Relaxed structures: F-43m GaAs(110) on R-3m SrCN2(01-12)

3 cells of GaAs(110) on 3 of SrCN2(01-12), with [1-1-2] along [20-2-1]; the film is strained by −1.1% and −2.1% in the plane and +0.9% along its normal. The learned potential PET-MAD placed the film on the substrate, for up to three pairs of terminations. DFT then relaxed up to 6 Å on each side of the interface, with the rest of the substrate held and the rest of the film rigid, and the same atoms of each slab alone.

The interface (36 As, 18 C, 36 Ga, 36 N and 18 Sr atoms), relaxed in r2SCAN+rVV10:
144
Lattice="3.9522 5.533 0 -7.9044 5.533 0 0 0 56" pbc="T T F"
N 0.002 2.302 7.455
N -3.95 7.835 7.455
N 0.002 7.835 7.455
C 0.003 1.136 7.808
C -3.95 6.669 7.808
C 0.003 6.669 7.808
Sr -1.973 3.843 7.852
Sr 1.979 3.843 7.852
Sr -1.973 9.376 7.852
N -3.949 5.491 8.191
N 0.003 5.491 8.191
N -3.949 11.024 8.191
N -1.977 3.756 10.416
N 1.975 3.756 10.416
N -1.977 9.289 10.416
C -1.977 2.625 10.891
Sr -3.952 5.396 10.852
Sr 0.001 5.396 10.852
C -5.929 8.158 10.891
C -1.977 8.158 10.891
Sr -3.952 10.929 10.852
N -1.977 1.496 11.371
N -5.929 7.029 11.371
N -1.977 7.029 11.371
N -3.952 5.188 13.485
N 0 5.188 13.485
N -3.952 10.721 13.485
C -3.952 4.065 13.993
C 0 4.065 13.993
Sr -5.928 6.832 13.993
Sr -1.976 6.832 13.993
Sr 1.976 6.832 13.993
C -3.952 9.598 13.993
N -3.952 2.942 14.501
N 0 2.942 14.501
N -3.952 8.475 14.501
N -5.928 6.599 16.603
N -1.976 6.599 16.603
N 1.976 6.599 16.603
Sr 0 2.71 17.111
C -5.928 5.476 17.111
C -1.976 5.476 17.111
C 1.976 5.476 17.111
Sr -3.952 8.243 17.111
Sr 0 8.243 17.111
N -5.928 4.354 17.62
N -1.976 4.354 17.62
N 1.976 4.354 17.62
N 0.05 8.061 19.646
N -4.03 7.999 19.717
N 0.041 2.497 19.769
C 0.038 6.918 20.093
C 0.087 1.364 20.239
Sr -2.001 4.184 20.221
Sr 1.997 4.2 20.232
C -4.087 6.888 20.245
Sr -1.977 9.53 20.255
N 0.018 5.781 20.553
N 0.126 0.232 20.732
N -4.131 5.787 20.794
N -1.869 8.176 22.589
N -2.044 2.167 22.807
N -1.954 4.612 22.82
C -2.003 3.39 22.878
N 1.956 4.324 22.983
Sr -0.035 6.163 23.123
Sr -0.133 0.691 23.248
Sr -3.722 6.356 23.355
C -1.387 8.962 23.395
C 1.976 3.273 23.598
N -4.842 4.216 24.21
N -5.907 7.701 24.176
As -0.722 3.336 25.878
As -7.386 5.179 26.036
As -1.979 6.997 25.951
Ga 1.271 1.966 26.135
Ga -5.393 3.836 26.102
Ga -0.224 5.525 26.634
Ga -1.87 2.991 28.021
As -3.908 4.307 28.008
As -5.189 7.999 28.043
Ga 3.401 4.779 28.119
Ga -3.198 6.617 28.051
As 1.434 6.188 28.192
Ga 1.418 2.021 30.075
As -0.595 3.389 30.082
Ga -5.161 3.867 30.07
As -7.161 5.234 30.119
As -1.927 7.087 30.089
Ga 0.056 5.713 30.151
Ga -1.885 2.946 32.11
As -3.88 4.316 32.11
Ga 3.384 4.79 32.11
As 1.389 6.16 32.11
Ga -3.203 6.634 32.11
As -5.197 8.005 32.11
Ga 1.408 2.023 34.126
As -0.587 3.394 34.126
Ga -5.179 3.868 34.126
As -7.174 5.238 34.126
Ga 0.091 5.712 34.126
As -1.904 7.082 34.126
Ga -1.885 2.946 36.142
As -3.88 4.316 36.142
Ga 3.384 4.79 36.142
As 1.389 6.16 36.142
Ga -3.203 6.634 36.142
As -5.197 8.005 36.142
Ga 1.408 2.023 38.157
As -0.587 3.394 38.157
Ga -5.179 3.868 38.157
As -7.174 5.238 38.157
Ga 0.091 5.712 38.157
As -1.904 7.082 38.157
Ga -1.885 2.946 40.173
As -3.88 4.316 40.173
Ga 3.384 4.79 40.173
As 1.389 6.16 40.173
Ga -3.203 6.634 40.173
As -5.197 8.005 40.173
Ga 1.408 2.023 42.189
As -0.587 3.394 42.188
Ga -5.179 3.868 42.189
As -7.174 5.238 42.188
Ga 0.091 5.712 42.189
As -1.904 7.082 42.188
Ga -1.898 2.937 44.183
As -3.903 4.304 44.221
Ga 3.371 4.781 44.183
As 1.367 6.149 44.221
Ga -3.216 6.626 44.183
As -5.22 7.993 44.221
As -0.578 3.386 46.193
As -7.166 5.231 46.193
As -1.896 7.075 46.193
Ga 1.428 2.02 46.31
Ga -5.159 3.864 46.31
Ga 0.111 5.708 46.31
Ga -2.27 2.798 47.804
Ga 2.999 4.642 47.804
Ga -3.588 6.486 47.804
As -4.06 4.239 48.49
As 1.209 6.083 48.49
As -5.378 7.928 48.49

The strained slab of F-43m GaAs(110) alone (36 As and 36 Ga atoms), relaxed in r2SCAN+rVV10:
72
Lattice="3.9522 5.533 0 -7.9044 5.533 0 0 0 35.84" pbc="T T F"
As -0.761 3.353 6.58
As -7.347 5.198 6.58
As -2.077 7.042 6.58
Ga 1.03 1.912 7.265
Ga -0.287 5.601 7.265
Ga -1.605 9.289 7.265
Ga -1.858 2.978 8.76
Ga 3.412 4.823 8.76
Ga -3.175 6.667 8.76
As -3.865 4.346 8.874
As 1.404 6.189 8.875
As -5.181 8.034 8.874
As -0.6 3.42 10.847
As -7.187 5.264 10.847
As -1.917 7.108 10.848
Ga 1.406 2.053 10.886
Ga -5.182 3.897 10.886
Ga 0.088 5.741 10.886
Ga -1.878 2.982 12.881
As -3.872 4.353 12.881
Ga 3.392 4.827 12.881
As 1.397 6.197 12.881
Ga -3.195 6.671 12.881
As -5.19 8.041 12.881
Ga 1.416 2.06 14.897
As -0.579 3.431 14.896
Ga -5.171 3.905 14.897
As -7.166 5.275 14.896
Ga 0.099 5.749 14.897
As -1.896 7.119 14.896
Ga -1.878 2.982 16.912
As -3.872 4.353 16.912
Ga 3.392 4.827 16.912
As 1.397 6.197 16.912
Ga -3.195 6.671 16.912
As -5.19 8.041 16.912
Ga 1.416 2.06 18.928
As -0.579 3.431 18.928
Ga -5.171 3.905 18.928
As -7.166 5.275 18.928
Ga 0.099 5.749 18.928
As -1.896 7.119 18.928
Ga -1.878 2.982 20.944
As -3.872 4.353 20.943
Ga 3.392 4.827 20.944
As 1.397 6.197 20.943
Ga -3.195 6.671 20.944
As -5.19 8.041 20.943
Ga 1.416 2.06 22.959
As -0.579 3.431 22.959
Ga -5.171 3.905 22.959
As -7.166 5.275 22.959
Ga 0.099 5.749 22.959
As -1.896 7.119 22.959
Ga -1.89 2.974 24.953
As -3.895 4.341 24.992
Ga 3.379 4.818 24.953
As 1.375 6.186 24.992
Ga -3.208 6.662 24.953
As -5.212 8.03 24.992
As -0.571 3.423 26.964
As -7.158 5.268 26.964
As -1.888 7.112 26.964
Ga 1.436 2.056 27.08
Ga -5.151 3.901 27.08
Ga 0.119 5.745 27.08
Ga -2.262 2.834 28.574
Ga 3.007 4.679 28.574
Ga -3.58 6.523 28.574
As -4.052 4.276 29.26
As 1.217 6.12 29.26
As -5.37 7.964 29.26
